Relaxed point defects in CuTi35N36 (P4/mmm)

Each is one defect in a periodic cell, named by the atoms that it adds and removes. Nearby atoms may have rearranged, and its site needn't be the most stable one. Unless it was free, the lattice is the bulk crystal's, which may come from another functional.

One N vacancy (Cu2N71Ti70), relaxed in r2SCAN:
143
Lattice="0 0 8.4564 12.7065 0 8.4564 0 12.7065 8.4564" pbc="T T T"
Cu 0 0 0.763
Ti 2.244 0 2.114
Ti 0 2.244 2.114
Cu 0 0 3.465
N 2.164 0 4.225
N 6.353 0 4.235
Ti 2.067 2.067 4.226
N 4.222 2.115 4.228
N 0 2.164 4.225
N 2.115 4.222 4.228
N 0 6.353 4.235
Ti 4.288 0 4.256
Ti 0 4.288 4.256
N 0 0 6.342
Ti 2.011 0 6.342
N 4.221 0 6.342
Ti 6.353 0 6.342
N 8.486 0 6.342
Ti 0 2.011 6.342
N 2.11 2.11 6.342
Ti 4.233 2.109 6.342
N 6.353 2.115 6.342
N 0 4.221 6.342
Ti 2.109 4.233 6.342
N 4.23 4.23 6.342
Ti 0 6.353 6.342
N 2.115 6.353 6.342
N 0 8.486 6.342
Ti 4.288 0 8.429
N 6.353 0 8.449
Ti 8.418 0 8.429
Ti 4.231 4.231 8.447
Ti 0 4.288 8.429
N 0 6.353 8.449
Ti 0 8.418 8.429
N 2.164 0 8.46
N 10.542 0 8.46
Ti 2.067 2.067 8.459
N 4.222 2.115 8.457
Ti 6.353 2.12 8.461
N 8.485 2.115 8.457
Ti 10.64 2.067 8.459
N 0 2.164 8.46
N 2.115 4.222 8.457
N 6.353 4.234 8.455
Ti 2.12 6.353 8.461
N 4.234 6.353 8.455
Ti 6.353 6.353 8.463
N 2.115 8.485 8.457
N 0 10.542 8.46
Ti 2.067 10.64 8.459
N 4.262 0 10.571
Ti 6.353 0 10.571
N 8.444 0 10.571
Ti 10.462 0 10.571
N 2.106 2.106 10.571
Ti 4.211 2.129 10.571
N 6.353 2.12 10.571
Ti 8.495 2.129 10.571
N 10.6 2.106 10.571
Ti 2.129 4.211 10.571
N 4.239 4.239 10.571
Ti 6.353 4.23 10.571
N 8.467 4.239 10.571
Ti 10.578 4.211 10.571
N 0 4.262 10.571
Ti 0 6.353 10.571
N 2.12 6.353 10.571
Ti 4.23 6.353 10.571
N 6.353 6.353 10.571
Ti 8.477 6.353 10.571
N 0 8.444 10.571
Ti 2.129 8.495 10.571
N 4.239 8.467 10.571
Ti 6.353 8.477 10.571
Ti 0 10.462 10.571
N 2.106 10.6 10.571
Ti 4.211 10.578 10.571
Ti 8.418 0 12.712
N 10.542 0 12.681
Ti 6.353 2.12 12.68
N 8.485 2.115 12.684
Ti 10.64 2.067 12.683
Ti 4.231 4.231 12.694
N 6.353 4.234 12.686
Ti 8.476 4.231 12.694
N 10.591 4.222 12.684
Ti 2.12 6.353 12.68
N 4.234 6.353 12.686
Ti 6.353 6.353 12.678
N 8.472 6.353 12.686
Ti 10.586 6.353 12.68
Ti 0 8.418 12.712
N 2.115 8.485 12.684
Ti 4.231 8.476 12.694
N 6.353 8.472 12.686
Ti 8.476 8.476 12.694
N 0 10.542 12.681
Ti 2.067 10.64 12.683
N 4.222 10.591 12.684
Ti 6.353 10.586 12.68
Ti 10.696 0 14.799
Ti 8.474 2.109 14.799
N 10.596 2.11 14.799
Ti 6.353 4.237 14.799
N 8.477 4.23 14.799
Ti 10.597 4.233 14.799
Ti 4.237 6.353 14.799
N 6.353 6.353 14.799
Ti 8.469 6.353 14.799
N 10.592 6.353 14.799
Ti 2.109 8.474 14.799
N 4.23 8.477 14.799
Ti 6.353 8.469 14.799
N 8.477 8.477 14.799
Ti 10.597 8.474 14.799
N 2.11 10.596 14.799
Ti 4.233 10.597 14.799
N 6.353 10.592 14.799
Ti 8.474 10.597 14.799
N 10.596 10.596 14.799
Ti 0 10.696 14.799
Ti 8.476 4.231 16.904
N 10.591 4.222 16.913
N 8.472 6.353 16.911
Ti 10.586 6.353 16.918
Ti 4.231 8.476 16.904
N 6.353 8.472 16.911
Ti 8.476 8.476 16.904
N 10.591 8.485 16.913
N 4.222 10.591 16.913
Ti 6.353 10.586 16.918
N 8.485 10.591 16.913
Ti 10.64 10.64 16.915
N 10.586 6.353 19.027
N 8.467 8.467 19.027
Ti 10.578 8.495 19.027
N 6.353 10.586 19.027
Ti 8.495 10.578 19.027
N 10.6 10.6 19.027
N 10.591 8.485 21.141
N 8.485 10.591 21.141
Ti 10.64 10.64 21.139
